Relaxed crystal structures

Ta2VO7 (Cmmm), relaxed in r2SCAN+U+rVV10:
{"group": "Cmmm", "cell": {"a": 6.259, "b": 10.927, "c": 3.621}, "sites": [["Ta", "4i", 0, 0.2882, 0], ["V", "2a", 0, 0, 0], ["O", "2d", 0, 0, 0.5], ["O", "4j", 0, 0.3434, 0.5], ["O", "8p", 0.1938, 0.1444, 0]]}

Ta2VO7 (C2/c), relaxed in r2SCAN+U+rVV10:
{"group": "C2/c", "cell": {"a": 17.26, "b": 4.722, "c": 5.457, "beta": 90.6}, "sites": [["V", "4c", 0.25, 0.25, 0], ["Ta", "8f", 0.3998, 0.2477, 0.6812], ["O", "4e", 0.5, 0.0927, 0.75], ["O", "8f", 0.2884, 0.5589, 0.197], ["O", "8f", 0.3513, 0.0715, 0.9997], ["O", "8f", 0.4238, 0.567, 0.8947]]}

Ta2VO7 (C2), relaxed in r2SCAN+U+rVV10:
{"group": "C2", "cell": {"a": 20.129, "b": 3.818, "c": 11.779, "beta": 119.76}, "sites": [["V", "2a", 0, 0.07, 0], ["V", "4c", 0.9226, -0.0153, 0.3712], ["Ta", "4c", 0.179, -0.0204, -0.0088], ["Ta", "4c", 0.1049, -0.0132, 0.3644], ["Ta", "4c", 0.2953, -0.0153, 0.3636], ["O", "2a", 0, 0.4927, 0], ["O", "4c", 0.0952, 0.9846, 0.0049], ["O", "4c", 0.0486, 0.9965, 0.1918], ["O", "4c", 0.2468, -0.0175, 0.186], ["O", "4c", 0.8756, -0.0173, 0.203], ["O", "4c", 0.2097, -0.0152, 0.3844], ["O", "4c", 0.0277, -0.0154, 0.4211], ["O", "4c", 0.2059, 0.4805, -0.0027], ["O", "4c", 0.1289, 0.4855, 0.4189], ["O", "4c", 0.3257, 0.4847, 0.4005], ["O", "4c", 0.9052, 0.4842, 0.3833]]}

Ta2VO7 (Pnna), relaxed in r2SCAN+U+rVV10:
{"group": "Pnna", "cell": {"a": 5.52, "b": 17.273, "c": 4.714}, "sites": [["V", "4d", 0.0355, 0.25, 0.25], ["Ta", "8e", 0.6924, 0.4, 0.2476], ["O", "4c", 0.75, 0.5, 0.0868], ["O", "8e", 0.2178, 0.2918, 0.529], ["O", "8e", 0.9986, 0.3496, 0.0554], ["O", "8e", 0.9179, 0.4257, 0.5517]]}

Ta2VO7 (P21/c), relaxed in r2SCAN+U+rVV10:
{"group": "P2_1/c", "cell": {"a": 34.444, "b": 4.754, "c": 5.471, "beta": 90.17}, "sites": [["V", "4e", 0.034, 1.0055, 0.8509], ["V", "4e", 0.1024, 0.0209, 0.5762], ["Ta", "4e", 0.1779, 0.9921, 0.2415], ["Ta", "4e", 0.2784, 0.9928, 0.3719], ["Ta", "4e", 0.3592, 0.0071, 0.0351], ["Ta", "4e", 0.4596, 0.0071, 0.1684], ["O", "4e", 0.0133, 0.6744, 0.6518], ["O", "4e", 0.0535, 0.1827, 0.5573], ["O", "4e", 0.082, 0.8161, 0.8532], ["O", "4e", 0.1223, 0.3097, 0.76], ["O", "4e", 0.1529, 0.8167, 0.5581], ["O", "4e", 0.1895, 0.3073, 0.4626], ["O", "4e", 0.2282, 0.8394, 0.3053], ["O", "4e", 0.2673, 0.3119, 0.1542], ["O", "4e", 0.3029, 0.8248, 0.0481], ["O", "4e", 0.3347, 0.1751, 0.3591], ["O", "4e", 0.3703, 0.6879, 0.2529], ["O", "4e", 0.4094, 0.1591, 0.1018], ["O", "4e", 0.4485, 0.6879, 0.9507], ["O", "4e", 0.4841, 0.1751, 0.8445]]}

Ta2VO7 (P21), relaxed in r2SCAN+U+rVV10:
{"group": "P2_1", "cell": {"a": 17.242, "b": 4.771, "c": 5.475, "beta": 90.62}, "sites": [["V", "2a", 0.2216, 0.0044, 0.2626], ["V", "2a", 0.9263, 0.01, 0.8951], ["Ta", "2a", 0.0734, 0.0206, 0.6092], ["Ta", "2a", 0.7764, 0.0097, 0.2297], ["Ta", "2a", 0.4174, 0.9916, 0.4182], ["Ta", "2a", 0.5781, 0.0042, 0.0833], ["O", "2a", 0.0336, 0.8215, 0.8948], ["O", "2a", 0.1153, 0.3293, 0.8049], ["O", "2a", 0.1745, 0.8199, 0.6033], ["O", "2a", 0.2439, 0.2961, 0.508], ["O", "2a", 0.3146, 0.8598, 0.3447], ["O", "2a", 0.3985, 0.3137, 0.2], ["O", "2a", 0.4674, 0.8272, 0.0959], ["O", "2a", 0.9707, 0.1972, 0.5966], ["O", "2a", 0.8861, 0.6835, 0.6978], ["O", "2a", 0.822, 0.2126, 0.8901], ["O", "2a", 0.7545, 0.7021, 0.9743], ["O", "2a", 0.6768, 0.1636, 0.1557], ["O", "2a", 0.6026, 0.6866, 0.2996], ["O", "2a", 0.5316, 0.1758, 0.409]]}

Ta2VO7 (Cc), relaxed in r2SCAN+U+rVV10:
{"group": "Cc", "cell": {"a": 17.287, "b": 4.741, "c": 5.472, "beta": 90.36}, "sites": [["V", "4a", 0.2535, 0.266, 0.017], ["Ta", "4a", 0.4041, 0.2413, 0.6754], ["Ta", "4a", 0.1041, 0.2488, 0.3109], ["O", "4a", 0.5028, 0.0905, 0.7359], ["O", "4a", 0.2901, 0.5581, 0.1849], ["O", "4a", 0.2124, 0.9316, 0.7862], ["O", "4a", 0.3525, 0.0679, 0.9898], ["O", "4a", 0.1506, 0.4277, -0.0119], ["O", "4a", 0.424, 0.56, 0.8913], ["O", "4a", 0.077, 0.9342, 0.0937]]}

Ta2VO7 (Pnma), relaxed in r2SCAN+U+rVV10:
{"group": "Pnma", "cell": {"a": 5.456, "b": 17.404, "c": 4.718}, "sites": [["V", "4a", 0, 0, 0], ["Ta", "8d", 0.6798, 0.1488, -0.0025], ["O", "4c", 0.7266, 0.25, 0.8486], ["O", "8d", 0.1945, 0.0377, 0.3091], ["O", "8d", 0.9967, 0.101, 0.8219], ["O", "8d", 0.8896, 0.1715, 0.317]]}

Ta2VO7 (P21/c), relaxed in r2SCAN+U+rVV10:
{"group": "P2_1/c", "cell": {"a": 9.01, "b": 5.486, "c": 10.997, "beta": 107.65}, "sites": [["Ta", "4e", 0.2059, 0.2365, 0.1813], ["Ta", "4e", 0.2291, 0.7252, 0.942], ["V", "4e", 0.491, 0.5235, 0.3613], ["O", "4e", 0.0098, 0.6957, 0.3678], ["O", "4e", 0.2042, 0.5052, 0.0622], ["O", "4e", 0.2387, 0.0058, 0.3199], ["O", "4e", 0.2636, 0.0079, 0.0722], ["O", "4e", 0.2731, 0.0009, 0.8158], ["O", "4e", 0.4623, 0.7196, 0.499], ["O", "4e", 0.4634, 0.2497, 0.7358]]}

Ta2O5 (I41/amd), relaxed in r2SCAN+U+rVV10:
{"group": "I4_1/amd", "origin": 1, "cell": {"a": 3.846, "c": 25.993}, "sites": [["Ta", "8e", 0, 0, 0.073], ["O", "4a", 0, 0, 0], ["O", "8e", 0, 0, 0.1571], ["O", "8e", 0, 0, 0.324]]}
